Relaxed structures from a DFT study of the CsCl-type RhAl(110) / 8 Cl atoms per nm² / CsCl-type RhAl(110) junction

They can include metastable forms and reference structures, such as a clean host or a free molecule. Learned potentials proposed many of the starting structures, and made any amorphous part.

The stack (Al50Cl5Rh50), relaxed in r2SCAN under constraints:
105
Lattice="7.2959 0 0 2.432 8.5983 0 0 0 37" pbc="T T F"
Rh 3.648 0 6.5
Al 6.08 0.86 6.5
Rh 1.216 1.72 6.5
Al 3.648 2.579 6.5
Rh 6.08 3.439 6.5
Al 1.216 4.299 6.5
Rh 3.648 5.159 6.5
Al 6.08 6.019 6.5
Rh 8.512 6.879 6.5
Al 3.648 7.738 6.5
Rh 0 0 8.606
Al 2.432 0.86 8.606
Rh 4.864 1.72 8.606
Al 7.296 2.579 8.606
Rh 2.432 3.439 8.606
Al 4.864 4.299 8.606
Rh 7.296 5.159 8.606
Al 2.432 6.019 8.606
Rh 4.864 6.879 8.606
Al 7.296 7.738 8.606
Rh 3.649 -0.001 10.704
Al 6.072 0.864 10.707
Rh 1.217 1.722 10.702
Al 3.654 2.58 10.717
Rh 6.08 3.439 10.703
Al 1.219 4.3 10.703
Rh 3.652 5.159 10.702
Al 6.084 6.017 10.7
Rh 8.509 6.881 10.708
Al 3.644 7.742 10.698
Rh 7.285 0.005 12.771
Al 2.449 0.867 12.81
Rh 4.867 1.719 12.818
Al 7.288 2.571 12.821
Rh 2.439 3.455 12.792
Rh 7.295 5.153 12.783
Al 2.428 6.02 12.809
Rh 4.868 6.878 12.763
Al 4.873 4.306 12.853
Al 7.291 7.74 12.862
Rh 1.24 1.699 14.773
Rh 6.156 3.47 14.847
Rh 3.649 5.241 14.836
Rh 8.572 6.905 14.833
Rh 6.02 8.572 14.848
Al 3.702 2.661 14.925
Al 8.489 4.293 14.938
Al 3.651 7.757 14.883
Al 6.077 0.803 15.026
Al 6.075 6.03 14.952
Cl 2.968 1.666 16.866
Cl 1.967 5.248 16.889
Cl 6.418 2.022 16.958
Cl 5.042 4.645 18.497
Cl 7.427 7.907 18.484
Al 4.22 3.428 20.315
Al 1.829 0.045 20.407
Al 6.723 1.829 20.409
Al 1.831 5.211 20.409
Al 6.686 6.921 20.402
Rh 4.329 0.937 20.507
Rh 1.827 2.619 20.502
Rh 6.701 4.418 20.512
Rh 4.318 6.088 20.512
Rh 9.134 7.874 20.498
Al 5.467 0.038 22.526
Al 3.032 1.749 22.497
Al 7.904 3.478 22.501
Al 5.463 5.187 22.527
Al 3.037 6.917 22.484
Rh 0.6 0.894 22.575
Rh 5.457 2.62 22.555
Rh 3.044 4.33 22.55
Rh 7.905 6.061 22.557
Rh 5.47 7.77 22.564
Al 1.819 0.03 24.639
Rh 4.248 0.89 24.638
Al 6.677 1.756 24.638
Rh 1.815 2.611 24.63
Al 4.247 3.47 24.637
Rh 6.681 4.331 24.636
Al 1.821 5.189 24.629
Rh 4.249 6.053 24.64
Al 6.683 6.911 24.642
Rh 9.114 7.765 24.638
Al 5.462 0.028 26.735
Rh 0.598 0.888 26.735
Al 3.03 1.747 26.735
Rh 5.462 2.607 26.735
Al 7.894 3.467 26.735
Rh 3.03 4.327 26.735
Al 5.462 5.187 26.735
Rh 7.894 6.047 26.735
Al 3.03 6.906 26.735
Rh 5.462 7.766 26.735
Al 1.814 0.028 28.841
Rh 4.246 0.888 28.841
Al 6.678 1.747 28.841
Rh 1.814 2.607 28.841
Al 4.246 3.467 28.841
Rh 6.678 4.327 28.841
Al 1.814 5.187 28.841
Rh 4.246 6.047 28.841
Al 6.678 6.906 28.841
Rh 9.11 7.766 28.841

The stack (Al49Cl5Rh49), relaxed in r2SCAN under constraints:
103
Lattice="7.2959 0 0 2.432 8.5983 0 0 0 37" pbc="T T F"
Rh 3.648 0 6.5
Al 6.08 0.86 6.5
Rh 1.216 1.72 6.5
Al 3.648 2.579 6.5
Rh 6.08 3.439 6.5
Al 1.216 4.299 6.5
Rh 3.648 5.159 6.5
Al 6.08 6.019 6.5
Rh 8.512 6.879 6.5
Al 3.648 7.738 6.5
Rh 0 0 8.606
Al 2.432 0.86 8.606
Rh 4.864 1.72 8.606
Al 7.296 2.579 8.606
Rh 2.432 3.439 8.606
Al 4.864 4.299 8.606
Rh 7.296 5.159 8.606
Al 2.432 6.019 8.606
Rh 4.864 6.879 8.606
Al 7.296 7.738 8.606
Al 6.083 0.854 10.698
Rh 1.217 1.718 10.706
Al 3.646 2.574 10.696
Rh 6.077 3.434 10.713
Al 8.508 4.297 10.696
Rh 3.648 5.159 10.707
Al 6.076 6.017 10.698
Rh 8.511 6.878 10.707
Al 3.647 7.74 10.703
Rh 6.077 8.595 10.717
Rh 0.011 0.013 12.793
Rh 4.858 1.703 12.782
Al 7.299 2.573 12.838
Rh 2.433 3.432 12.769
Al 4.857 4.294 12.837
Rh 7.285 5.152 12.779
Al 2.438 6.015 12.821
Rh 4.858 6.873 12.791
Al 7.287 7.737 12.832
Al 2.429 0.854 12.862
Rh 6.014 3.352 14.846
Rh 8.477 6.813 14.791
Al 6.064 0.84 14.934
Rh 1.215 1.749 14.886
Al 3.64 2.534 14.911
Al 8.491 4.289 14.888
Rh 3.631 5.135 14.859
Al 6.061 5.991 14.935
Al 3.636 7.731 14.943
Rh 6.069 8.548 14.9
Cl 6.772 4.671 16.97
Cl 9.318 7.793 16.967
Cl 1.133 1.872 17.449
Cl 3.521 4.938 17.47
Cl 6.001 8.271 17.587
Al 6.872 1.846 19.316
Al 4.475 3.627 19.34
Rh 4.488 1.146 19.429
Rh 6.876 4.49 19.436
Al 2.019 5.313 19.385
Al 6.797 7.05 19.41
Rh 9.148 7.8 19.425
Rh 2.051 2.819 19.485
Al 3.256 7.053 21.325
Al 5.627 0.172 21.431
Al 3.188 1.842 21.425
Al 5.596 5.361 21.37
Rh 0.75 1.006 21.458
Rh 5.632 2.767 21.478
Al 8.07 3.582 21.452
Rh 3.219 4.47 21.472
Rh 8.072 6.159 21.511
Rh 5.65 7.879 21.493
Al 1.976 0.153 23.537
Al 6.86 1.864 23.528
Al 6.837 7.041 23.544
Rh 4.427 1.034 23.569
Rh 1.984 2.727 23.575
Al 4.419 3.597 23.552
Rh 6.845 4.453 23.557
Al 1.986 5.312 23.556
Rh 4.405 6.168 23.551
Rh 9.277 7.884 23.56
Al 5.629 0.152 25.649
Rh 0.766 1.012 25.649
Al 3.198 1.872 25.649
Rh 5.629 2.732 25.649
Al 8.061 3.592 25.649
Rh 3.198 4.451 25.649
Al 5.629 5.311 25.649
Rh 8.061 6.171 25.649
Al 3.198 7.031 25.649
Rh 5.629 7.891 25.649
Al 1.982 0.152 27.755
Rh 4.414 1.012 27.755
Al 6.845 1.872 27.755
Rh 1.982 2.732 27.755
Al 4.413 3.592 27.755
Rh 6.845 4.451 27.755
Al 1.982 5.311 27.755
Rh 4.413 6.171 27.755
Al 6.845 7.031 27.755
Rh 9.277 7.891 27.755

The stack (Al51Cl5Rh51), relaxed in r2SCAN under constraints:
107
Lattice="7.2959 0 0 2.432 8.5983 0 0 0 37" pbc="T T F"
Rh 3.648 0 6.5
Al 6.08 0.86 6.5
Rh 1.216 1.72 6.5
Al 3.648 2.579 6.5
Rh 6.08 3.439 6.5
Al 1.216 4.299 6.5
Rh 3.648 5.159 6.5
Al 6.08 6.019 6.5
Rh 8.512 6.879 6.5
Al 3.648 7.738 6.5
Rh 0 0 8.606
Al 2.432 0.86 8.606
Rh 4.864 1.72 8.606
Al 7.296 2.579 8.606
Rh 2.432 3.439 8.606
Al 4.864 4.299 8.606
Rh 7.296 5.159 8.606
Al 2.432 6.019 8.606
Rh 4.864 6.879 8.606
Al 7.296 7.738 8.606
Rh 3.648 0.002 10.708
Al 6.068 0.864 10.703
Rh 1.215 1.72 10.713
Al 3.644 2.576 10.714
Rh 6.077 3.436 10.707
Al 1.221 4.292 10.704
Rh 3.646 5.151 10.706
Al 6.087 6.012 10.692
Rh 8.511 6.878 10.697
Al 3.638 7.742 10.694
Rh 4.868 6.881 12.747
Al 2.44 0.855 12.85
Rh 4.848 1.704 12.811
Al 7.302 2.572 12.829
Rh 2.431 3.438 12.806
Al 4.862 4.283 12.83
Rh 7.31 5.161 12.775
Al 2.419 6.016 12.827
Al 7.293 7.741 12.847
Rh 9.703 8.595 12.771
Rh 1.212 1.678 14.828
Rh 6.072 3.371 14.806
Rh 3.619 5.13 14.828
Al 6.072 6.003 14.836
Al 3.63 7.723 14.809
Rh 8.499 6.869 14.865
Al 6.007 0.851 15.02
Al 3.63 2.554 15.044
Al 1.22 4.286 15.01
Rh 6.042 8.517 14.957
Cl 7.255 3.98 16.998
Cl 4.215 5.878 17.144
Cl 1.085 0.842 17.398
Cl 8.477 7.067 17.417
Al 5.292 7.977 17.429
Cl 3.924 2.715 17.536
Rh 4.93 0.569 17.611
Al 3.633 1.525 19.828
Al 8.461 8.481 19.847
Rh 1.17 0.734 19.908
Al 1.169 3.318 19.885
Al 6.048 5.032 19.871
Rh 8.45 5.885 19.922
Al 3.623 6.707 19.886
Rh 5.987 7.603 19.894
Rh 6.064 2.438 19.981
Rh 3.631 4.136 19.966
Al 2.393 5.015 21.941
Al 4.818 8.454 21.949
Rh 4.816 0.7 22.031
Al 7.257 1.573 21.961
Rh 2.392 2.416 22.002
Al 4.823 3.28 21.968
Rh 7.26 4.164 22.014
Rh 4.833 5.872 22.016
Al 7.265 6.739 21.952
Rh 2.393 7.604 21.992
Rh 1.176 0.71 24.086
Al 3.607 1.572 24.096
Rh 6.046 2.438 24.085
Al 1.184 3.29 24.087
Rh 3.608 4.151 24.08
Al 6.042 5.012 24.099
Rh 8.476 5.873 24.077
Al 3.605 6.733 24.088
Rh 6.036 7.585 24.086
Al 8.474 8.45 24.093
Rh 4.825 0.712 26.185
Al 7.257 1.572 26.185
Rh 2.393 2.432 26.185
Al 4.825 3.292 26.185
Rh 7.257 4.152 26.185
Al 2.393 5.011 26.185
Rh 4.825 5.871 26.185
Al 7.257 6.731 26.185
Rh 2.393 7.591 26.185
Al 4.825 8.451 26.185
Rh 1.177 0.712 28.291
Al 3.609 1.572 28.291
Rh 6.041 2.432 28.291
Al 1.177 3.292 28.291
Rh 3.609 4.152 28.291
Al 6.041 5.011 28.291
Rh 8.473 5.871 28.291
Al 3.609 6.731 28.291
Rh 6.041 7.591 28.291
Al 8.473 8.451 28.291

The stack (Al49Cl5Rh49), relaxed in r2SCAN under constraints:
103
Lattice="7.2959 0 0 2.432 8.5983 0 0 0 37" pbc="T T F"
Rh 3.648 0 6.5
Al 6.08 0.86 6.5
Rh 1.216 1.72 6.5
Al 3.648 2.579 6.5
Rh 6.08 3.439 6.5
Al 1.216 4.299 6.5
Rh 3.648 5.159 6.5
Al 6.08 6.019 6.5
Rh 8.512 6.879 6.5
Al 3.648 7.738 6.5
Rh 0 0 8.606
Al 2.432 0.86 8.606
Rh 4.864 1.72 8.606
Al 7.296 2.579 8.606
Rh 2.432 3.439 8.606
Al 4.864 4.299 8.606
Rh 7.296 5.159 8.606
Al 2.432 6.019 8.606
Rh 4.864 6.879 8.606
Al 7.296 7.738 8.606
Rh 3.647 0 10.7
Al 6.082 0.861 10.698
Rh 1.216 1.72 10.717
Al 3.647 2.578 10.704
Rh 6.081 3.438 10.711
Al 1.213 4.292 10.697
Rh 3.642 5.155 10.708
Al 6.076 6.014 10.695
Rh 8.511 6.875 10.71
Al 3.644 7.74 10.703
Rh 7.292 0.008 12.795
Al 2.42 0.86 12.837
Rh 4.877 1.728 12.772
Rh 2.417 3.429 12.794
Al 4.863 4.288 12.835
Rh 7.29 5.141 12.776
Al 2.424 6.014 12.833
Rh 4.857 6.866 12.779
Al 7.294 7.738 12.801
Al 7.296 2.574 12.873
Rh 3.676 0.018 14.769
Rh 3.584 5.074 14.826
Rh 8.451 6.845 14.813
Rh 1.205 1.68 14.93
Al 3.627 2.558 14.91
Rh 6.059 3.43 14.89
Al 6.068 5.987 14.885
Al 3.644 7.727 14.886
Al 6.084 0.867 14.982
Al 8.483 4.283 14.983
Cl 4.524 6.484 16.802
Cl 7.883 8.222 17.041
Cl 1.385 1.418 17.563
Cl 5.66 3.311 17.631
Cl 1.878 4.883 18.014
Al 0.533 0.332 19.514
Al 5.24 2.098 19.555
Al 7.788 5.567 19.617
Al 5.422 7.283 19.625
Rh 7.873 8.161 19.592
Rh 2.921 1.142 19.651
Rh 5.489 4.777 19.652
Rh 3.006 6.439 19.664
Al 1.75 2.161 21.549
Al 4.175 0.394 21.642
Rh 6.632 1.271 21.613
Al 6.633 3.811 21.58
Al 4.162 5.512 21.636
Al 9.04 7.265 21.64
Rh 4.183 2.966 21.667
Rh 1.715 4.695 21.712
Rh 6.606 6.423 21.717
Rh 4.148 8.119 21.713
Al 5.378 2.108 23.723
Rh 7.809 2.947 23.746
Al 2.958 3.82 23.746
Al 0.512 0.394 23.752
Rh 2.944 1.243 23.763
Rh 5.396 4.684 23.767
Al 7.835 5.533 23.758
Rh 2.964 6.413 23.786
Al 5.381 7.267 23.768
Rh 7.817 8.124 23.765
Al 4.168 0.381 25.854
Rh 6.6 1.241 25.854
Al 1.736 2.101 25.854
Rh 4.168 2.961 25.854
Al 6.6 3.82 25.854
Rh 1.736 4.68 25.854
Al 4.168 5.54 25.854
Rh 6.6 6.4 25.854
Al 9.032 7.26 25.854
Rh 4.168 8.12 25.854
Al 0.52 0.381 27.96
Rh 2.952 1.241 27.96
Al 5.384 2.101 27.96
Rh 7.816 2.961 27.96
Al 2.952 3.82 27.96
Rh 5.384 4.68 27.96
Al 7.816 5.54 27.96
Rh 2.952 6.4 27.96
Al 5.384 7.26 27.96
Rh 7.816 8.12 27.96

The stack (Al48Cl5Rh48), relaxed in r2SCAN under constraints:
101
Lattice="7.2959 0 0 2.432 8.5983 0 0 0 37" pbc="T T F"
Rh 3.648 0 6.5
Al 6.08 0.86 6.5
Rh 1.216 1.72 6.5
Al 3.648 2.579 6.5
Rh 6.08 3.439 6.5
Al 1.216 4.299 6.5
Rh 3.648 5.159 6.5
Al 6.08 6.019 6.5
Rh 8.512 6.879 6.5
Al 3.648 7.738 6.5
Rh 0 0 8.606
Al 2.432 0.86 8.606
Rh 4.864 1.72 8.606
Al 7.296 2.579 8.606
Rh 2.432 3.439 8.606
Al 4.864 4.299 8.606
Rh 7.296 5.159 8.606
Al 2.432 6.019 8.606
Rh 4.864 6.879 8.606
Al 7.296 7.738 8.606
Al 6.058 0.866 10.725
Rh 1.213 1.715 10.691
Al 3.668 2.566 10.721
Rh 6.098 3.458 10.707
Al 1.228 4.297 10.714
Rh 3.665 5.171 10.679
Al 6.092 6.012 10.701
Rh 8.499 6.867 10.675
Al 3.631 7.75 10.705
Rh 6.062 8.581 10.681
Rh 4.873 1.732 12.745
Rh 2.404 3.44 12.741
Rh 4.885 6.88 12.718
Rh 7.285 5.125 12.837
Al 2.433 6.032 12.802
Al 7.317 7.77 12.846
Rh 2.451 8.583 12.77
Al 2.404 0.932 12.911
Al 7.283 2.524 12.877
Al 4.866 4.234 12.904
Al 1.38 4.289 14.798
Rh 3.719 5.274 14.797
Al 6.034 6.098 14.83
Al 3.704 7.764 14.821
Rh 6.001 8.555 14.809
Rh 8.481 6.836 14.863
Cl 7.791 2.909 16.252
Cl 2.395 8.295 16.62
Cl 3.805 1.143 16.921
Cl 7.126 6.083 16.973
Cl 3.652 4.667 17.158
Al 2.652 0.75 19.045
Al 7.517 2.497 19.072
Al 5.098 4.195 19.216
Rh 2.652 8.475 19.188
Rh 5.104 1.666 19.271
Rh 2.621 3.302 19.333
Rh 7.491 5.076 19.31
Al 2.678 5.908 19.253
Al 7.518 7.667 19.284
Rh 5.115 6.807 19.359
Al 6.32 0.766 21.264
Rh 1.434 1.602 21.309
Al 3.875 2.473 21.299
Rh 6.314 3.335 21.34
Al 1.438 4.194 21.303
Al 6.306 5.924 21.334
Al 3.869 7.65 21.29
Rh 3.878 5.053 21.358
Rh 8.749 6.789 21.356
Rh 6.306 8.521 21.351
Al 2.654 0.765 23.421
Rh 5.096 1.624 23.417
Al 7.529 2.472 23.416
Rh 2.657 3.333 23.42
Al 5.096 4.195 23.429
Rh 7.526 5.055 23.422
Al 2.664 5.919 23.433
Rh 5.093 6.784 23.428
Al 7.522 7.648 23.426
Rh 2.662 8.503 23.415
Al 6.31 0.761 25.521
Rh 1.446 1.62 25.521
Al 3.878 2.48 25.521
Rh 6.31 3.34 25.521
Al 1.446 4.2 25.521
Rh 3.878 5.06 25.521
Al 6.31 5.92 25.521
Rh 8.742 6.779 25.521
Al 3.878 7.639 25.521
Rh 6.31 8.499 25.521
Al 2.662 0.761 27.628
Rh 5.094 1.62 27.628
Al 7.526 2.48 27.628
Rh 2.662 3.34 27.628
Al 5.094 4.2 27.628
Rh 7.526 5.06 27.628
Al 2.662 5.92 27.628
Rh 5.094 6.779 27.628
Al 7.526 7.639 27.628
Rh 2.662 8.499 27.628

One of the parted halves (Al25Cl3Rh25), relaxed in r2SCAN with the first 20 atoms held:
53
Lattice="7.2959 0 0 2.432 8.5983 0 0 0 37" pbc="T T F"
Rh 3.648 0 6.5
Al 6.08 0.86 6.5
Rh 1.216 1.72 6.5
Al 3.648 2.579 6.5
Rh 6.08 3.439 6.5
Al 1.216 4.299 6.5
Rh 3.648 5.159 6.5
Al 6.08 6.019 6.5
Rh 8.512 6.879 6.5
Al 3.648 7.738 6.5
Rh 0 0 8.606
Al 2.432 0.86 8.606
Rh 4.864 1.72 8.606
Al 7.296 2.579 8.606
Rh 2.432 3.439 8.606
Al 4.864 4.299 8.606
Rh 7.296 5.159 8.606
Al 2.432 6.019 8.606
Rh 4.864 6.879 8.606
Al 7.296 7.738 8.606
Rh 3.648 -0.001 10.703
Al 6.072 0.865 10.708
Rh 1.216 1.723 10.701
Al 3.653 2.581 10.719
Rh 6.079 3.44 10.703
Al 1.219 4.3 10.705
Rh 3.651 5.159 10.701
Al 6.085 6.017 10.701
Rh 8.508 6.881 10.709
Al 3.643 7.742 10.7
Rh 7.283 0.008 12.77
Al 2.448 0.868 12.808
Rh 4.866 1.722 12.82
Al 7.286 2.573 12.826
Rh 2.437 3.455 12.794
Rh 7.294 5.151 12.786
Al 2.428 6.021 12.809
Rh 4.869 6.877 12.762
Al 4.873 4.307 12.855
Al 7.292 7.741 12.865
Rh 1.239 1.693 14.774
Rh 3.647 5.248 14.839
Rh 8.574 6.909 14.833
Rh 6.012 8.57 14.846
Al 3.702 2.663 14.924
Rh 6.161 3.476 14.856
Al 3.647 7.759 14.881
Al 6.078 0.808 15.05
Al 8.49 4.295 14.953
Al 6.076 6.032 14.956
Cl 2.964 1.615 16.827
Cl 2.023 5.247 16.876
Cl 6.291 2.067 16.962

One of the parted halves (Al25Cl2Rh25), relaxed in r2SCAN with the first 20 atoms held:
52
Lattice="7.2959 0 0 2.432 8.5983 0 0 0 37" pbc="T T F"
Rh 3.648 0 6.5
Al 6.08 0.86 6.5
Rh 1.216 1.72 6.5
Al 3.648 2.579 6.5
Rh 6.08 3.439 6.5
Al 1.216 4.299 6.5
Rh 3.648 5.159 6.5
Al 6.08 6.019 6.5
Rh 8.512 6.879 6.5
Al 3.648 7.738 6.5
Rh 0 0 8.606
Al 2.432 0.86 8.606
Rh 4.864 1.72 8.606
Al 7.296 2.579 8.606
Rh 2.432 3.439 8.606
Al 4.864 4.299 8.606
Rh 7.296 5.159 8.606
Al 2.432 6.019 8.606
Rh 4.864 6.879 8.606
Al 7.296 7.738 8.606
Al 6.073 0.865 10.701
Rh 1.217 1.72 10.705
Al 3.645 2.583 10.71
Rh 6.08 3.44 10.709
Al 1.219 4.298 10.709
Rh 3.647 5.16 10.705
Al 6.088 6.016 10.701
Rh 8.514 6.886 10.705
Al 3.648 7.739 10.694
Rh 6.078 8.593 10.705
Rh 7.291 0.007 12.766
Al 2.439 0.867 12.818
Rh 4.855 1.722 12.784
Al 7.292 2.574 12.836
Rh 2.433 3.441 12.814
Al 4.869 4.308 12.836
Rh 7.306 5.16 12.784
Al 2.426 6.014 12.818
Rh 4.869 6.875 12.766
Al 7.296 7.74 12.863
Rh 1.222 1.648 14.847
Rh 6.081 3.442 14.819
Rh 3.644 5.235 14.847
Rh 8.566 6.906 14.843
Rh 6.027 8.575 14.842
Al 3.649 7.741 14.892
Al 6.096 0.853 14.953
Al 3.716 2.638 14.958
Al 8.445 4.245 14.957
Al 6.065 6.029 14.953
Cl 2.851 1.648 16.856
Cl 2.012 5.237 16.856

One of the parted halves (Al25Cl3Rh25), relaxed in r2SCAN with the first 20 atoms held:
53
Lattice="7.2959 0 0 2.432 8.5983 0 0 0 37" pbc="T T F"
Al 4.775 0.529 25.908
Rh 7.207 1.388 25.908
Al 2.343 2.248 25.908
Rh 4.775 3.108 25.908
Al 7.207 3.968 25.908
Rh 2.343 4.828 25.908
Al 4.775 5.688 25.908
Rh 7.207 6.547 25.908
Al 2.343 7.407 25.908
Rh 4.775 8.267 25.908
Al 1.127 0.529 28.014
Rh 3.559 1.388 28.014
Al 5.991 2.248 28.014
Rh 1.127 3.108 28.014
Al 3.559 3.968 28.014
Rh 5.991 4.828 28.014
Al 8.423 5.688 28.014
Rh 3.559 6.547 28.014
Al 5.991 7.407 28.014
Rh 8.423 8.267 28.014
Cl 2.747 3.026 17.638
Cl 5.772 6.202 17.553
Cl 9.099 6.654 17.688
Al 5.992 7.46 19.465
Al 1.126 0.509 19.634
Al 5.993 2.235 19.558
Al 3.579 3.972 19.562
Al 8.366 5.603 19.59
Rh 3.496 1.359 19.681
Rh 1.125 3.019 19.676
Rh 5.907 4.791 19.659
Rh 3.534 6.574 19.74
Rh 8.49 8.296 19.668
Al 4.778 0.526 21.649
Al 2.345 2.246 21.706
Rh 4.775 3.116 21.729
Al 7.196 3.96 21.659
Rh 2.336 4.812 21.72
Al 4.783 5.695 21.689
Rh 7.202 6.545 21.694
Al 2.325 7.399 21.706
Rh 4.786 8.259 21.744
Rh 7.2 1.39 21.753
Al 1.131 0.525 23.814
Rh 3.562 1.386 23.805
Al 5.985 2.25 23.813
Rh 1.122 3.108 23.813
Al 3.555 3.967 23.809
Rh 5.99 4.828 23.811
Al 8.416 5.686 23.795
Rh 3.558 6.545 23.813
Al 5.998 7.402 23.806
Rh 8.422 8.268 23.811

One of the parted halves (Al25Cl4Rh25), relaxed in r2SCAN with the first 20 atoms held:
54
Lattice="7.2959 0 0 2.432 8.5983 0 0 0 37" pbc="T T F"
Rh 3.648 0 6.5
Al 6.08 0.86 6.5
Rh 1.216 1.72 6.5
Al 3.648 2.579 6.5
Rh 6.08 3.439 6.5
Al 1.216 4.299 6.5
Rh 3.648 5.159 6.5
Al 6.08 6.019 6.5
Rh 8.512 6.879 6.5
Al 3.648 7.738 6.5
Rh 0 0 8.606
Al 2.432 0.86 8.606
Rh 4.864 1.72 8.606
Al 7.296 2.579 8.606
Rh 2.432 3.439 8.606
Al 4.864 4.299 8.606
Rh 7.296 5.159 8.606
Al 2.432 6.019 8.606
Rh 4.864 6.879 8.606
Al 7.296 7.738 8.606
Rh 3.654 0.005 10.697
Al 6.08 0.87 10.723
Rh 1.215 1.724 10.7
Al 3.651 2.581 10.727
Rh 6.08 3.44 10.694
Al 1.224 4.3 10.717
Rh 3.65 5.163 10.69
Al 6.091 6.025 10.709
Rh 8.518 6.884 10.694
Al 3.65 7.752 10.712
Rh 0.007 0.018 12.794
Al 2.436 0.88 12.837
Rh 4.871 1.726 12.806
Al 7.291 2.596 12.841
Rh 2.428 3.435 12.791
Al 4.866 4.306 12.794
Rh 7.31 5.169 12.775
Al 2.441 6.025 12.807
Rh 4.882 6.905 12.771
Al 7.318 7.75 12.83
Rh 3.691 5.201 14.733
Rh 3.739 0.104 14.81
Rh 1.254 1.836 14.835
Rh 6.091 3.581 14.788
Rh 8.624 6.945 14.804
Al 6.117 6.095 14.933
Al 3.713 7.777 14.955
Al 6.119 0.883 15.076
Al 3.637 2.588 15.063
Al 8.505 4.34 15.061
Cl 5.328 7.441 16.831
Cl 4.555 3.558 16.908
Cl 7.38 1.191 16.976
Cl 8.543 5.611 16.966

One of the parted halves (Al25ClRh25), relaxed in r2SCAN with the first 20 atoms held:
51
Lattice="7.2959 0 0 2.432 8.5983 0 0 0 37" pbc="T T F"
Al 4.775 0.529 25.908
Rh 7.207 1.388 25.908
Al 2.343 2.248 25.908
Rh 4.775 3.108 25.908
Al 7.207 3.968 25.908
Rh 2.343 4.828 25.908
Al 4.775 5.688 25.908
Rh 7.207 6.547 25.908
Al 2.343 7.407 25.908
Rh 4.775 8.267 25.908
Al 1.127 0.529 28.014
Rh 3.559 1.388 28.014
Al 5.991 2.248 28.014
Rh 1.127 3.108 28.014
Al 3.559 3.968 28.014
Rh 5.991 4.828 28.014
Al 8.423 5.688 28.014
Rh 3.559 6.547 28.014
Al 5.991 7.407 28.014
Rh 8.423 8.267 28.014
Cl 1.896 1.622 17.642
Al 1.077 0.461 19.477
Al 8.447 5.697 19.537
Al 5.995 2.266 19.559
Al 3.607 4.044 19.567
Al 5.994 7.418 19.563
Rh 3.571 1.483 19.663
Rh 1.206 3.148 19.667
Rh 6.003 4.847 19.688
Rh 3.575 6.56 19.71
Rh 8.418 8.265 19.69
Al 4.774 0.534 21.665
Rh 7.219 1.388 21.717
Al 2.343 2.249 21.686
Rh 4.78 3.106 21.743
Al 7.215 3.968 21.663
Al 4.782 5.695 21.692
Al 2.337 7.405 21.687
Rh 4.776 8.288 21.727
Rh 2.337 4.821 21.752
Rh 7.207 6.551 21.751
Al 1.128 0.531 23.804
Rh 3.561 1.393 23.816
Al 5.998 2.245 23.802
Rh 1.127 3.106 23.817
Al 3.56 3.969 23.814
Rh 5.991 4.822 23.81
Al 8.421 5.689 23.814
Rh 3.559 6.548 23.81
Al 5.988 7.414 23.803
Rh 8.423 8.274 23.811

One of the parted halves (Al25Cl3Rh25), relaxed in r2SCAN with the first 20 atoms held:
53
Lattice="7.2959 0 0 2.432 8.5983 0 0 0 37" pbc="T T F"
Rh 3.648 0 6.5
Al 6.08 0.86 6.5
Rh 1.216 1.72 6.5
Al 3.648 2.579 6.5
Rh 6.08 3.439 6.5
Al 1.216 4.299 6.5
Rh 3.648 5.159 6.5
Al 6.08 6.019 6.5
Rh 8.512 6.879 6.5
Al 3.648 7.738 6.5
Rh 0 0 8.606
Al 2.432 0.86 8.606
Rh 4.864 1.72 8.606
Al 7.296 2.579 8.606
Rh 2.432 3.439 8.606
Al 4.864 4.299 8.606
Rh 7.296 5.159 8.606
Al 2.432 6.019 8.606
Rh 4.864 6.879 8.606
Al 7.296 7.738 8.606
Rh 3.649 0 10.703
Al 6.084 0.861 10.705
Rh 1.22 1.72 10.701
Al 3.654 2.577 10.701
Rh 6.077 3.442 10.709
Al 8.508 4.303 10.7
Rh 3.649 5.158 10.703
Al 6.073 6.023 10.708
Rh 8.513 6.881 10.701
Al 3.654 7.74 10.719
Rh 0.007 0.016 12.794
Rh 4.864 1.712 12.786
Al 7.294 2.582 12.809
Rh 2.438 3.438 12.762
Rh 7.285 5.167 12.771
Al 2.45 6.026 12.808
Rh 4.868 6.881 12.82
Al 7.288 7.731 12.825
Al 2.443 0.867 12.855
Al 4.861 4.302 12.865
Rh 1.218 1.808 14.838
Rh 6.145 3.468 14.834
Rh 3.582 5.129 14.846
Rh 8.538 6.852 14.774
Rh 3.732 0.036 14.855
Al 8.513 4.319 14.88
Al 3.705 7.822 14.925
Al 6.061 0.855 14.952
Al 3.646 2.592 14.956
Al 6.08 5.966 15.049
Cl 2.977 6.77 16.828
Cl 6.888 1.806 16.874
Cl 6.305 7.223 16.962

One of the parted halves (Al25Cl2Rh25), relaxed in r2SCAN with the first 20 atoms held:
52
Lattice="7.2959 0 0 2.432 8.5983 0 0 0 37" pbc="T T F"
Al 4.775 0.529 25.908
Rh 7.207 1.388 25.908
Al 2.343 2.248 25.908
Rh 4.775 3.108 25.908
Al 7.207 3.968 25.908
Rh 2.343 4.828 25.908
Al 4.775 5.688 25.908
Rh 7.207 6.547 25.908
Al 2.343 7.407 25.908
Rh 4.775 8.267 25.908
Al 1.127 0.529 28.014
Rh 3.559 1.388 28.014
Al 5.991 2.248 28.014
Rh 1.127 3.108 28.014
Al 3.559 3.968 28.014
Rh 5.991 4.828 28.014
Al 8.423 5.688 28.014
Rh 3.559 6.547 28.014
Al 5.991 7.407 28.014
Rh 8.423 8.267 28.014
Cl 6.789 3.188 17.658
Cl 2.764 8.197 17.657
Al 1.197 0.588 19.555
Al 5.926 2.196 19.557
Al 3.546 3.98 19.562
Al 8.425 5.691 19.623
Al 6.009 7.402 19.562
Rh 3.561 1.392 19.694
Rh 1.123 3.186 19.668
Rh 6.047 4.857 19.674
Rh 3.508 6.525 19.674
Rh 8.43 8.196 19.669
Al 4.773 0.524 21.678
Rh 7.209 1.391 21.701
Al 2.349 2.258 21.678
Rh 4.786 3.11 21.73
Al 7.202 3.965 21.697
Rh 2.35 4.825 21.748
Al 4.777 5.69 21.653
Rh 7.204 6.556 21.748
Al 2.352 7.416 21.697
Rh 4.767 8.27 21.73
Al 1.125 0.532 23.804
Rh 3.56 1.39 23.805
Al 5.995 2.247 23.805
Rh 1.127 3.109 23.809
Al 3.567 3.965 23.813
Rh 5.994 4.836 23.809
Al 8.424 5.689 23.821
Rh 3.558 6.542 23.809
Al 5.984 7.412 23.813
Rh 8.424 8.268 23.809
